Relaxed structures from a DFT study of Ti on B's site in free-standing monolayer h-BN

They can include metastable forms and reference structures, such as a clean host or a free molecule. Learned potentials proposed many of the starting structures, and made any amorphous part.

A slab (B80N81Ti, charge +2, net moment 1 μB), relaxed in r2SCAN+rVV10:
162
Lattice="22.4948 0 0 -11.2474 19.4811 0 0 0 16" pbc="T T F"
B 9.999 0.001 7.108
B 12.496 0.001 7.108
N 9.998 1.444 7.111
N 12.497 1.444 7.112
B 8.749 2.166 7.141
B 11.248 2.165 7.103
B 13.746 2.166 7.143
N 8.748 3.608 7.131
N 11.248 3.608 7.099
N 13.747 3.608 7.132
B 9.998 4.329 7.104
B 12.497 4.329 7.104
N 7.499 5.772 7.13
N 9.998 5.772 7.095
N 12.497 5.772 7.095
N 14.996 5.772 7.131
B 6.25 6.494 7.14
B 8.749 6.494 7.103
B 11.248 6.494 7.09
B 13.746 6.494 7.104
B 16.245 6.494 7.141
N -3.75 7.937 7.13
N -1.25 7.937 7.149
N 1.25 7.937 7.149
N 3.751 7.937 7.13
N 6.249 7.936 7.109
N 8.748 7.936 7.098
N 11.248 7.936 7.095
N 13.747 7.936 7.098
N 16.246 7.936 7.11
B -5 8.659 7.105
B -2.5 8.659 7.115
B 0 8.659 7.122
B 2.501 8.659 7.116
B 5 8.659 7.105
B 7.499 8.658 7.101
B 9.998 8.658 7.103
B 12.497 8.658 7.104
B 14.996 8.658 7.101
N -4.999 10.101 7.089
N -2.5 10.101 7.078
N 0 10.101 7.077
N 2.5 10.101 7.079
N 5 10.101 7.089
N 7.499 10.101 7.11
N 9.998 10.101 7.131
N 12.497 10.101 7.131
N 14.996 10.101 7.11
B -6.249 10.821 7.106
B -3.749 10.822 7.078
B -1.25 10.823 7.066
B 1.25 10.823 7.066
B 3.75 10.822 7.079
B 6.249 10.821 7.106
B 8.749 10.821 7.142
B 13.746 10.821 7.141
N -6.248 12.264 7.131
N -3.749 12.266 7.079
N -1.25 12.266 7.053
N 1.25 12.266 7.053
N 3.75 12.266 7.08
N 6.249 12.264 7.132
B -4.999 12.986 7.117
B -2.499 12.987 7.067
B 0 12.987 7.05
B 2.5 12.987 7.068
B 4.999 12.986 7.118
N -2.5 14.431 7.078
N 0 14.431 7.054
N 2.5 14.431 7.079
B -3.748 15.151 7.124
B -1.25 15.152 7.068
B 1.25 15.152 7.068
B 3.748 15.151 7.126
N -1.25 16.595 7.081
N 1.25 16.595 7.082
B -2.498 17.317 7.118
B 0 17.317 7.081
B 2.498 17.317 7.119
N -2.498 18.76 7.132
N 0 18.76 7.092
N 2.498 18.76 7.133
B 7.505 0.002 7.192
B 14.99 0.002 7.194
N 7.499 1.444 7.195
N 14.997 1.444 7.197
N 6.25 3.608 7.23
N 16.245 3.608 7.232
B 7.5 4.33 7.159
B 14.995 4.33 7.161
N 5 5.771 7.194
N 17.495 5.771 7.195
B -3.754 6.498 7.191
B -1.252 6.499 7.235
B 1.252 6.499 7.235
B 3.754 6.498 7.19
B 11.248 10.82 7.161
N 8.749 12.265 7.196
N 11.248 12.264 7.232
N 13.746 12.265 7.196
B -7.497 12.981 7.192
B 7.497 12.981 7.193
N -4.999 14.43 7.151
N 4.999 14.43 7.153
B -6.245 15.147 7.237
B 6.245 15.147 7.238
N -3.749 16.595 7.151
N 3.749 16.595 7.153
B -4.993 17.316 7.236
B 4.993 17.316 7.239
B 6.253 2.168 7.265
B 16.242 2.168 7.267
B 5.004 4.331 7.265
B 17.491 4.331 7.266
N -2.503 5.778 7.261
N 0 5.777 7.301
N 2.504 5.778 7.26
B 9.998 12.981 7.267
B 12.497 12.981 7.267
N -7.495 14.424 7.262
N 7.495 14.424 7.263
N -6.244 16.592 7.303
N 6.244 16.592 7.305
N -4.992 18.76 7.262
N 4.992 18.76 7.264
B 5.021 0.003 7.383
B 17.474 0.003 7.386
N 5.002 1.445 7.384
N 17.493 1.445 7.387
N 3.753 3.609 7.384
N 18.742 3.609 7.385
B 2.513 4.347 7.383
B 19.982 4.347 7.383
N 9.998 14.426 7.387
N 12.497 14.426 7.386
B 8.74 15.131 7.385
B 13.756 15.131 7.385
B 3.762 2.172 7.487
B 18.733 2.172 7.489
N -1.261 3.633 7.523
N 1.261 3.633 7.523
B 0 4.35 7.455
B 11.248 15.137 7.49
N -8.732 16.572 7.524
N 8.732 16.572 7.525
B -7.48 17.306 7.456
B 7.48 17.306 7.457
N -7.47 18.757 7.523
N 7.471 18.757 7.525
N 2.508 1.448 7.717
N 19.987 1.448 7.718
N 11.248 16.585 7.718
B -1.28 2.225 7.763
B 1.281 2.225 7.763
B -9.961 17.26 7.764
B 9.961 17.26 7.764
B -8.68 19.477 7.763
B 8.681 19.478 7.764
N 0 1.598 8.077
N -9.863 18.683 8.077
N 9.864 18.682 8.079
Ti 0 0 8.95

A slab (B80N81Ti, charge +1), relaxed in r2SCAN+rVV10:
162
Lattice="22.4948 0 0 -11.2474 19.4811 0 0 0 16" pbc="T T F"
Ti -0.001 -0.001 7.075
N 0 1.597 7.94
N -9.864 18.682 7.94
N 9.864 18.682 7.942
B -1.281 2.225 8.248
B 1.281 2.225 8.247
B -9.961 17.258 8.249
B -8.679 19.478 8.248
N 2.508 1.448 8.29
N 19.987 1.448 8.293
N 11.247 16.585 8.293
B 9.961 17.258 8.251
B 8.679 19.478 8.251
B 3.764 2.173 8.511
B 18.731 2.173 8.513
N -1.261 3.633 8.479
N 1.262 3.633 8.479
B 0 4.352 8.543
B 11.247 15.134 8.513
N -8.732 16.572 8.481
N 8.732 16.572 8.484
B -7.478 17.305 8.545
B 7.479 17.305 8.549
N -7.47 18.757 8.48
N 7.47 18.757 8.484
B 5.024 0.003 8.613
B 17.471 0.003 8.617
N 5.003 1.445 8.609
N 17.492 1.445 8.613
N 3.753 3.609 8.608
N 18.742 3.609 8.61
B 2.515 4.349 8.61
B 19.98 4.349 8.612
N 9.998 14.426 8.611
N 12.497 14.426 8.61
B 8.739 15.129 8.616
B 13.756 15.129 8.612
B 6.256 2.169 8.722
B 16.239 2.169 8.725
B 5.007 4.333 8.72
B 17.488 4.333 8.722
N -2.504 5.778 8.726
N 0 5.777 8.687
N 2.504 5.778 8.725
B -1.253 6.501 8.749
B 1.253 6.501 8.749
B 9.998 12.979 8.723
B 12.497 12.978 8.721
N -7.495 14.423 8.727
N 7.495 14.423 8.731
N -6.244 16.592 8.69
N 6.244 16.592 8.695
N -4.991 18.76 8.729
N 4.992 18.76 8.733
B 7.507 0.002 8.794
B 14.988 0.002 8.797
N 7.499 1.445 8.789
N 14.996 1.445 8.792
B 8.751 2.167 8.839
B 13.744 2.167 8.841
N 6.251 3.609 8.752
N 8.749 3.608 8.846
N 13.747 3.608 8.848
N 16.245 3.609 8.755
B 7.503 4.331 8.819
B 14.993 4.331 8.82
N 5.001 5.772 8.786
N 7.499 5.772 8.845
N 14.996 5.772 8.845
N 17.494 5.772 8.786
B 3.756 6.5 8.79
B 6.252 6.495 8.836
B 16.243 6.495 8.835
B 18.739 6.5 8.789
N -3.751 7.938 8.845
N -1.25 7.937 8.828
N 1.251 7.937 8.828
N 3.751 7.937 8.846
N 9.998 10.1 8.845
N 12.497 10.1 8.844
B 8.749 10.819 8.837
B 11.248 10.818 8.818
B 13.746 10.819 8.835
N -6.249 12.264 8.846
N 8.749 12.264 8.789
N 11.248 12.263 8.753
N 13.746 12.264 8.786
B 7.496 12.979 8.794
B 14.999 12.979 8.79
N -4.999 14.43 8.83
N 4.999 14.43 8.835
B -6.243 15.145 8.751
B 6.244 15.145 8.756
N -3.749 16.595 8.832
N 3.749 16.595 8.837
B -4.991 17.315 8.752
B 4.991 17.315 8.757
B 10 0.002 8.874
B 12.495 0.002 8.875
N 9.998 1.444 8.869
N 12.497 1.444 8.87
B 11.248 2.167 8.876
N 11.248 3.608 8.878
B 9.999 4.33 8.871
B 12.496 4.33 8.872
N 9.998 5.772 8.878
N 12.497 5.772 8.878
B 8.75 6.494 8.87
B 11.248 6.494 8.882
B 13.745 6.494 8.869
N 6.25 7.936 8.865
N 8.749 7.936 8.875
N 11.248 7.936 8.877
N 13.746 7.936 8.874
N 16.245 7.936 8.863
B -5.001 8.659 8.867
B -2.501 8.66 8.858
B 0 8.66 8.853
B 2.502 8.66 8.86
B 5.002 8.659 8.869
B 7.5 8.657 8.872
B 9.999 8.656 8.869
B 12.497 8.656 8.869
B 14.995 8.657 8.87
N -5 10.101 8.883
N -2.5 10.101 8.893
N 0 10.1 8.896
N 2.5 10.101 8.895
N 5 10.101 8.886
N 7.5 10.1 8.866
N 14.996 10.1 8.863
B -6.249 10.82 8.867
B -3.75 10.822 8.893
B -1.25 10.823 8.906
B 1.25 10.823 8.907
B 3.75 10.822 8.897
B 6.249 10.82 8.871
N -3.75 12.265 8.894
N -1.25 12.266 8.92
N 1.25 12.265 8.922
N 3.75 12.265 8.898
N 6.249 12.264 8.851
B -4.998 12.984 8.86
B -2.499 12.987 8.907
B 0 12.987 8.925
B 2.5 12.987 8.911
B 4.998 12.984 8.865
N -2.5 14.431 8.899
N 0 14.431 8.924
N 2.5 14.431 8.902
B -3.747 15.151 8.856
B -1.249 15.152 8.91
B 1.249 15.152 8.912
B 3.747 15.151 8.861
N -1.25 16.596 8.9
N 1.25 16.596 8.902
B -2.497 17.317 8.864
B 0 17.317 8.901
B 2.497 17.317 8.868
N -2.498 18.761 8.851
N 0 18.761 8.891
N 2.498 18.761 8.854

A slab (B80N81Ti, charge +1, net moment 2 μB), relaxed in r2SCAN+rVV10:
162
Lattice="22.4948 0 0 -11.2474 19.4811 0 0 0 16" pbc="T T F"
Ti -0.001 0.001 6.969
N 0 1.644 7.861
N -9.824 18.659 7.855
N 9.824 18.659 7.86
B -1.264 2.228 8.205
B 1.264 2.228 8.203
B -9.951 17.272 8.201
B 9.951 17.272 8.203
B -8.687 19.462 8.199
B 8.687 19.462 8.203
N 2.508 1.448 8.252
N 19.987 1.448 8.255
N 11.247 16.585 8.254
B 3.749 2.164 8.503
B 18.746 2.164 8.508
N -1.262 3.638 8.514
N 1.262 3.638 8.512
B 11.248 15.153 8.509
N -8.727 16.568 8.507
N 8.728 16.568 8.511
N -7.465 18.755 8.504
N 7.465 18.755 8.51
B 5.015 0 8.643
B 17.48 0 8.649
N 5 1.444 8.623
N 17.495 1.444 8.629
N 3.751 3.608 8.628
N 18.744 3.608 8.633
B 0 4.346 8.592
N 9.998 14.428 8.633
N 12.497 14.428 8.632
B -7.484 17.308 8.583
B 7.484 17.308 8.588
B 6.247 2.165 8.743
B 16.248 2.165 8.749
B -2.508 4.343 8.655
B 2.508 4.343 8.651
B 4.999 4.327 8.748
B -8.74 15.138 8.65
B 8.74 15.138 8.652
B 7.502 0 8.84
B 14.993 0 8.845
N 7.497 1.444 8.821
N 14.998 1.444 8.826
N 6.249 3.608 8.774
N 16.246 3.608 8.78
B 7.498 4.329 8.841
B 14.997 4.329 8.847
B 17.496 4.327 8.754
N -2.503 5.778 8.798
N 0 5.778 8.768
N 2.503 5.778 8.794
N 4.999 5.77 8.831
N 17.496 5.77 8.837
B -1.251 6.496 8.834
B 1.251 6.497 8.832
N 8.75 12.267 8.836
N 11.248 12.266 8.785
N 13.746 12.267 8.836
B 9.999 12.989 8.755
B 12.496 12.989 8.755
N -7.494 14.424 8.792
N 7.495 14.424 8.794
B -6.246 15.149 8.825
B 6.246 15.149 8.828
N -6.243 16.592 8.757
N 6.243 16.592 8.761
B -4.995 17.316 8.82
B 4.995 17.316 8.825
N -4.991 18.759 8.782
N 4.991 18.759 8.788
B 9.998 0.001 8.923
B 12.497 0.001 8.925
N 9.997 1.444 8.904
N 12.498 1.444 8.906
B 8.747 2.165 8.867
B 11.248 2.165 8.906
B 13.748 2.165 8.871
N 8.748 3.608 8.868
N 11.247 3.608 8.9
N 13.747 3.608 8.872
B 9.997 4.329 8.892
B 12.498 4.329 8.894
N 7.498 5.771 8.873
N 9.998 5.772 8.899
N 12.497 5.772 8.901
N 14.997 5.771 8.878
B -3.751 6.496 8.858
B 3.752 6.496 8.853
B 6.248 6.492 8.877
B 8.748 6.493 8.897
B 11.248 6.494 8.905
B 13.747 6.493 8.9
B 16.247 6.492 8.882
N -3.75 7.937 8.928
N -1.25 7.937 8.928
N 1.25 7.937 8.926
N 3.751 7.937 8.924
N 6.249 7.936 8.917
N 8.748 7.936 8.908
N 11.248 7.937 8.905
N 13.747 7.936 8.912
N 16.246 7.936 8.922
B -5 8.658 8.942
B 5 8.658 8.938
B 7.499 8.658 8.918
B 9.998 8.658 8.901
B 12.497 8.659 8.902
B 14.996 8.658 8.921
N 7.499 10.101 8.919
N 9.998 10.102 8.881
N 12.497 10.102 8.882
N 14.996 10.101 8.922
B -6.249 10.822 8.941
B 6.249 10.822 8.939
B 8.749 10.824 8.882
B 11.248 10.824 8.852
B 13.746 10.824 8.883
N -6.248 12.264 8.925
N 6.249 12.264 8.924
B -7.497 12.984 8.854
B -4.999 12.987 8.949
B 4.999 12.987 8.949
B 7.497 12.984 8.854
N -4.998 14.43 8.919
N 4.999 14.43 8.921
B -3.749 15.152 8.946
B 3.749 15.152 8.948
N -3.748 16.595 8.913
N 3.748 16.595 8.916
B -2.499 17.317 8.938
B 2.499 17.317 8.941
N -2.498 18.76 8.909
N 0 18.76 8.949
N 2.498 18.76 8.913
B -2.5 8.658 8.955
B 0 8.658 8.957
B 2.5 8.658 8.952
N -5 10.101 8.967
N -2.5 10.101 8.997
N 0 10.1 9.006
N 2.5 10.101 8.995
N 5 10.101 8.964
B -3.75 10.822 8.99
B -1.25 10.822 9.014
B 1.25 10.822 9.014
B 3.75 10.822 8.988
N -3.75 12.265 8.994
N -1.25 12.265 9.029
N 1.25 12.265 9.029
N 3.75 12.265 8.993
B -2.5 12.987 9.01
B 0 12.987 9.031
B 2.5 12.987 9.01
N -2.5 14.431 8.997
N 0 14.431 9.023
N 2.5 14.431 8.998
B -1.25 15.152 9.004
B 1.25 15.152 9.005
N -1.25 16.595 8.982
N 1.25 16.595 8.983
B 0 17.317 8.974

A slab (B80N81Ti, net moment 1 μB), relaxed in r2SCAN+rVV10:
162
Lattice="22.4948 0 0 -11.2474 19.4811 0 0 0 16" pbc="T T F"
Ti 0.003 0.002 7.061
N 0.001 1.639 7.947
N -9.828 18.662 7.944
N 9.828 18.661 7.937
N 2.506 1.447 8.333
N 19.989 1.447 8.329
B -1.264 2.225 8.281
B 1.265 2.225 8.284
N 11.248 16.587 8.328
B -9.952 17.273 8.279
B 9.953 17.273 8.274
B -8.688 19.464 8.281
B 8.688 19.463 8.275
B 3.749 2.164 8.57
B 18.746 2.164 8.565
N -1.262 3.636 8.578
N 1.262 3.636 8.58
B 0 4.344 8.646
B 11.247 15.153 8.566
N -8.729 16.57 8.575
N 8.729 16.57 8.57
B -7.485 17.309 8.641
B 7.485 17.308 8.636
N -7.467 18.755 8.575
N 7.467 18.755 8.569
B 5.016 0 8.696
B 17.48 0 8.691
N 5 1.444 8.679
N 17.495 1.444 8.674
N 3.751 3.607 8.681
N 18.744 3.607 8.678
B -2.508 4.343 8.698
B 2.508 4.343 8.701
N 9.998 14.429 8.677
N 12.496 14.429 8.678
B -8.74 15.138 8.697
B 8.74 15.138 8.693
B 7.503 0.001 8.85
B 14.992 0.001 8.847
N 7.498 1.444 8.838
N 14.997 1.444 8.835
B 6.248 2.165 8.777
B 16.247 2.165 8.773
N 6.249 3.608 8.801
N 16.246 3.608 8.798
B 4.999 4.328 8.779
B 7.499 4.329 8.85
B 14.997 4.329 8.848
B 17.496 4.328 8.777
N -2.503 5.779 8.815
N 0 5.778 8.792
N 2.504 5.779 8.817
N 5 5.771 8.843
N 17.496 5.771 8.841
B -1.251 6.497 8.837
B 1.251 6.497 8.838
N 8.749 12.266 8.84
N 11.247 12.265 8.802
N 13.746 12.266 8.841
B 9.999 12.988 8.777
B 12.496 12.988 8.778
N -7.494 14.423 8.812
N 7.494 14.423 8.809
B -6.246 15.148 8.833
B 6.246 15.148 8.83
N -6.242 16.591 8.787
N 6.243 16.591 8.782
B -4.994 17.316 8.832
B 4.995 17.316 8.828
N -4.99 18.759 8.811
N 4.991 18.759 8.806
B 9.999 0.001 8.898
B 12.496 0.001 8.898
N 9.998 1.444 8.89
N 12.497 1.444 8.889
B 8.748 2.165 8.868
B 11.248 2.165 8.89
B 13.747 2.165 8.866
N 8.748 3.608 8.869
N 11.248 3.608 8.887
N 13.747 3.608 8.868
B 9.998 4.329 8.883
B 12.497 4.329 8.883
N 7.499 5.772 8.871
N 9.998 5.772 8.887
N 12.497 5.772 8.887
N 14.996 5.772 8.87
B -3.752 6.497 8.855
B 3.752 6.497 8.856
B 6.249 6.493 8.873
B 8.748 6.494 8.886
B 11.248 6.494 8.89
B 13.747 6.494 8.885
B 16.246 6.493 8.871
N -3.751 7.938 8.897
N -1.25 7.939 8.896
N 1.25 7.939 8.897
N 3.751 7.939 8.898
N 6.249 7.936 8.896
N 8.749 7.937 8.892
N 11.248 7.937 8.889
N 13.747 7.936 8.891
N 16.246 7.936 8.895
B -5 8.659 8.905
B -2.5 8.659 8.91
B 0 8.659 8.91
B 2.5 8.659 8.91
B 5 8.659 8.905
B 7.499 8.658 8.896
B 9.998 8.658 8.887
B 12.497 8.658 8.886
B 14.996 8.658 8.896
N -4.999 10.101 8.916
N -2.5 10.102 8.928
N 0 10.102 8.931
N 2.5 10.102 8.928
N 4.999 10.101 8.916
N 7.499 10.101 8.895
N 9.998 10.101 8.872
N 12.497 10.101 8.873
N 14.996 10.101 8.895
B -6.249 10.821 8.904
B -3.749 10.822 8.925
B -1.25 10.823 8.934
B 1.25 10.823 8.934
B 3.75 10.822 8.925
B 6.249 10.821 8.904
B 8.749 10.823 8.872
B 11.248 10.823 8.852
B 13.746 10.823 8.872
N -6.247 12.263 8.896
N -3.749 12.265 8.926
N -1.25 12.266 8.939
N 1.25 12.266 8.939
N 3.749 12.265 8.926
N 6.248 12.263 8.895
B -7.497 12.983 8.853
B -4.998 12.986 8.907
B -2.499 12.987 8.932
B 0 12.987 8.939
B 2.499 12.987 8.931
B 4.998 12.986 8.906
B 7.497 12.983 8.851
N -4.997 14.429 8.892
N -2.499 14.43 8.927
N 0 14.43 8.936
N 2.499 14.43 8.926
N 4.997 14.429 8.889
B -3.748 15.151 8.905
B -1.249 15.152 8.93
B 1.249 15.152 8.929
B 3.748 15.151 8.903
N -3.747 16.594 8.89
N -1.249 16.595 8.922
N 1.249 16.595 8.922
N 3.747 16.594 8.887
B -2.498 17.317 8.903
B 0 17.317 8.919
B 2.498 17.316 8.902
N -2.497 18.76 8.891
N 0 18.76 8.909
N 2.497 18.76 8.89

A slab (B80N81Ti, charge +1), relaxed in HSE06:
162
Lattice="22.4557 0 0 -11.2278 19.4472 0 0 0 16" pbc="T T F"
Ti 0.001 0.002 7.092
N 0 1.596 7.942
N -9.847 18.65 7.94
N 9.847 18.65 7.936
B -9.943 17.227 8.249
B 9.943 17.227 8.246
B 8.663 19.445 8.247
N 2.504 1.446 8.297
N 19.952 1.446 8.293
B -1.28 2.223 8.253
B 1.28 2.223 8.255
N 11.228 16.556 8.291
B -8.663 19.445 8.252
B 3.758 2.17 8.518
B 18.698 2.17 8.515
N -1.259 3.627 8.487
N 1.259 3.627 8.488
B 11.228 15.108 8.513
N -8.716 16.543 8.481
N 8.716 16.543 8.475
B -7.466 17.275 8.544
B 7.466 17.275 8.537
N -7.457 18.724 8.482
N 7.457 18.724 8.475
B 5.015 0.003 8.614
B 17.44 0.003 8.607
N 4.994 1.443 8.615
N 17.462 1.443 8.61
N 3.747 3.603 8.619
N 18.709 3.603 8.618
B 0 4.344 8.553
B 2.511 4.341 8.622
B 19.945 4.341 8.621
N 9.981 14.401 8.611
N 12.475 14.401 8.615
B 8.723 15.102 8.609
B 13.732 15.102 8.615
B 6.245 2.165 8.729
B 16.211 2.165 8.725
B 4.998 4.325 8.734
B 17.458 4.325 8.733
N -2.5 5.768 8.738
N 0 5.767 8.697
N 2.5 5.768 8.737
B 9.981 12.956 8.728
B 12.475 12.956 8.732
N -7.482 14.398 8.73
N 7.482 14.398 8.721
B -6.233 15.119 8.749
B 6.232 15.119 8.74
N -6.233 16.563 8.685
N 6.233 16.563 8.677
B -4.982 17.285 8.745
B 4.982 17.285 8.739
N -4.982 18.728 8.724
N 4.982 18.728 8.718
B 7.494 0.002 8.789
B 14.962 0.002 8.784
N 7.486 1.442 8.791
N 14.97 1.442 8.787
B 8.735 2.163 8.843
B 13.72 2.163 8.84
N 6.24 3.602 8.765
N 16.216 3.602 8.763
B 7.489 4.324 8.834
B 14.967 4.324 8.833
N 4.992 5.761 8.801
N 17.464 5.761 8.803
B -1.251 6.49 8.759
B 1.251 6.49 8.758
B 3.749 6.488 8.802
B 18.707 6.488 8.804
N -1.248 7.923 8.835
N 1.248 7.923 8.833
B 8.734 10.8 8.849
B 11.228 10.8 8.837
N 6.238 12.242 8.845
N 8.734 12.243 8.794
N 11.228 12.242 8.766
N 13.722 12.243 8.801
B 7.483 12.956 8.79
B 14.973 12.956 8.799
N -4.99 14.404 8.824
N 4.99 14.404 8.817
B -3.74 15.124 8.844
B 3.74 15.124 8.84
N -3.742 16.566 8.819
N 3.742 16.566 8.815
B -2.492 17.287 8.849
B 2.492 17.287 8.847
N -2.493 18.728 8.84
N 2.493 18.728 8.837
B 9.982 0.002 8.864
B 12.473 0.002 8.862
N 9.98 1.442 8.867
N 12.475 1.442 8.865
B 11.228 2.163 8.877
N 8.733 3.602 8.858
N 11.228 3.602 8.888
N 13.723 3.602 8.857
B 9.981 4.323 8.886
B 12.474 4.323 8.886
N 7.486 5.762 8.864
N 9.981 5.762 8.899
N 12.475 5.762 8.899
N 14.97 5.762 8.865
B 6.241 6.483 8.853
B 8.735 6.483 8.891
B 11.228 6.482 8.904
B 13.721 6.483 8.892
B 16.215 6.483 8.855
N -3.745 7.924 8.86
N 3.745 7.924 8.855
N 6.239 7.922 8.88
N 8.733 7.922 8.896
N 11.228 7.923 8.902
N 13.722 7.922 8.899
N 16.217 7.922 8.885
B -2.497 8.645 8.867
B 0 8.645 8.855
B 2.497 8.645 8.863
B 4.993 8.644 8.877
B 7.487 8.642 8.888
B 9.981 8.642 8.892
B 12.475 8.642 8.894
B 14.969 8.642 8.894
B 17.463 8.644 8.884
N -4.991 10.083 8.896
N -2.496 10.083 8.896
N 0 10.083 8.892
N 2.496 10.083 8.891
N 4.991 10.083 8.887
N 7.486 10.083 8.877
N 9.981 10.083 8.864
N 12.475 10.083 8.867
N 14.969 10.083 8.884
B -3.743 10.803 8.898
B -1.248 10.804 8.901
B 1.248 10.804 8.898
B 3.743 10.803 8.89
B 6.238 10.801 8.873
B 13.722 10.801 8.855
B 16.217 10.801 8.882
N -6.238 12.242 8.855
N -3.743 12.244 8.892
N -1.248 12.244 8.908
N 1.248 12.244 8.906
N 3.743 12.244 8.884
B -4.989 12.962 8.86
B -2.495 12.964 8.897
B 0 12.965 8.908
B 2.495 12.964 8.892
B 4.989 12.962 8.851
N -2.496 14.406 8.883
N 0 14.406 8.903
N 2.496 14.406 8.881
B -1.247 15.126 8.891
B 1.247 15.126 8.89
N -1.248 16.567 8.88
N 1.248 16.567 8.88
B 0 17.287 8.881
N 0 18.728 8.875

A slab (B80N81Ti, net moment 1 μB), relaxed in HSE06:
162
Lattice="22.4557 0 0 -11.2278 19.4472 0 0 0 16" pbc="T T F"
Ti 0 0 7.013
N 0 1.648 7.878
N -9.802 18.624 7.879
N 9.804 18.625 7.885
B -1.262 2.226 8.232
B 1.262 2.226 8.232
B -9.931 17.241 8.232
B 9.932 17.242 8.233
B -8.67 19.427 8.231
B 8.67 19.428 8.233
N 2.503 1.445 8.282
N 19.953 1.445 8.282
N 11.228 16.557 8.282
B 3.741 2.16 8.535
B 18.715 2.16 8.533
N -1.26 3.632 8.543
N 1.26 3.632 8.544
B 11.228 15.127 8.534
N -8.713 16.54 8.541
N 8.713 16.54 8.54
N -7.453 18.723 8.541
N 7.453 18.723 8.539
B 0 4.338 8.617
B -7.471 17.278 8.615
B 7.471 17.278 8.612
B 5.007 0 8.675
B 17.449 0 8.672
N 4.991 1.442 8.655
N 17.465 1.442 8.652
N 3.744 3.601 8.656
N 18.711 3.601 8.655
B -2.503 4.336 8.676
B 2.504 4.336 8.678
N 9.981 14.404 8.654
N 12.475 14.404 8.655
B -8.725 15.111 8.675
B 8.725 15.111 8.673
N 7.484 1.441 8.842
N 14.972 1.441 8.839
B 6.236 2.161 8.768
B 16.22 2.161 8.766
N 6.238 3.601 8.797
N 16.218 3.601 8.795
B 4.99 4.32 8.77
B 17.466 4.32 8.768
N -2.499 5.769 8.808
N 0 5.769 8.781
N 2.499 5.769 8.81
N 4.99 5.76 8.845
N 17.465 5.761 8.844
B -1.249 6.486 8.838
B 1.249 6.486 8.838
N 8.734 12.245 8.842
N 11.228 12.244 8.797
N 13.722 12.245 8.844
B 9.982 12.966 8.768
B 12.474 12.966 8.769
N -7.481 14.398 8.806
N 7.481 14.398 8.803
B -6.235 15.123 8.834
B 6.235 15.123 8.831
N -6.232 16.563 8.777
N 6.232 16.563 8.774
B -4.986 17.286 8.833
B 4.986 17.286 8.83
N -4.982 18.727 8.805
N 4.982 18.727 8.801
B 7.489 0.001 8.856
B 9.981 0.001 8.924
B 12.475 0.001 8.923
B 14.966 0.001 8.853
N 9.98 1.441 8.912
N 12.476 1.441 8.911
B 8.732 2.161 8.882
B 11.228 2.161 8.913
B 13.724 2.161 8.88
N 8.732 3.602 8.883
N 11.228 3.602 8.909
N 13.723 3.602 8.882
B 7.485 4.321 8.859
B 9.98 4.322 8.903
B 12.476 4.322 8.902
B 14.971 4.321 8.857
N 7.485 5.762 8.885
N 9.98 5.762 8.908
N 12.475 5.762 8.908
N 14.97 5.762 8.884
B -3.745 6.485 8.86
B 3.745 6.485 8.861
B 6.238 6.481 8.886
B 8.733 6.482 8.905
B 11.228 6.482 8.911
B 13.723 6.482 8.904
B 16.218 6.481 8.884
N -3.744 7.924 8.917
N -1.248 7.924 8.914
N 1.248 7.924 8.915
N 3.744 7.924 8.918
N 6.238 7.922 8.917
N 8.733 7.923 8.913
N 11.228 7.923 8.909
N 13.723 7.923 8.912
N 16.218 7.922 8.916
B -4.991 8.643 8.929
B -2.496 8.644 8.935
B 0 8.644 8.935
B 2.496 8.644 8.936
B 4.991 8.643 8.93
B 7.486 8.643 8.917
B 9.981 8.643 8.905
B 12.475 8.643 8.905
B 14.97 8.643 8.917
N -4.991 10.083 8.947
N 4.991 10.083 8.946
N 7.486 10.084 8.915
N 9.981 10.084 8.885
N 12.475 10.084 8.886
N 14.97 10.084 8.916
B -6.238 10.803 8.929
B 6.238 10.803 8.927
B 8.734 10.805 8.884
B 11.228 10.805 8.859
B 13.722 10.805 8.885
N -6.237 12.242 8.916
N 6.237 12.242 8.913
B -7.484 12.961 8.859
B -4.99 12.964 8.933
B 4.99 12.964 8.93
B 7.484 12.961 8.856
N -4.989 14.404 8.911
N 4.989 14.404 8.907
B -3.742 15.125 8.931
B 3.742 15.125 8.928
N -3.741 16.566 8.909
N 3.741 16.566 8.906
B -2.494 17.287 8.93
B 2.494 17.287 8.927
N -2.493 18.727 8.912
N 0 18.727 8.941
N 2.493 18.727 8.909
N -2.495 10.084 8.965
N 0 10.084 8.97
N 2.495 10.084 8.965
B -3.743 10.804 8.961
B -1.248 10.804 8.976
B 1.248 10.804 8.976
B 3.743 10.804 8.96
N -3.743 12.244 8.964
N -1.248 12.244 8.986
N 1.248 12.244 8.985
N 3.743 12.244 8.962
B -2.495 12.965 8.974
B 0 12.965 8.987
B 2.495 12.965 8.973
N -2.495 14.405 8.967
N 0 14.405 8.984
N 2.495 14.405 8.965
B -1.247 15.126 8.972
B 1.247 15.126 8.971
N -1.247 16.566 8.96
N 1.247 16.566 8.959
B 0 17.287 8.956
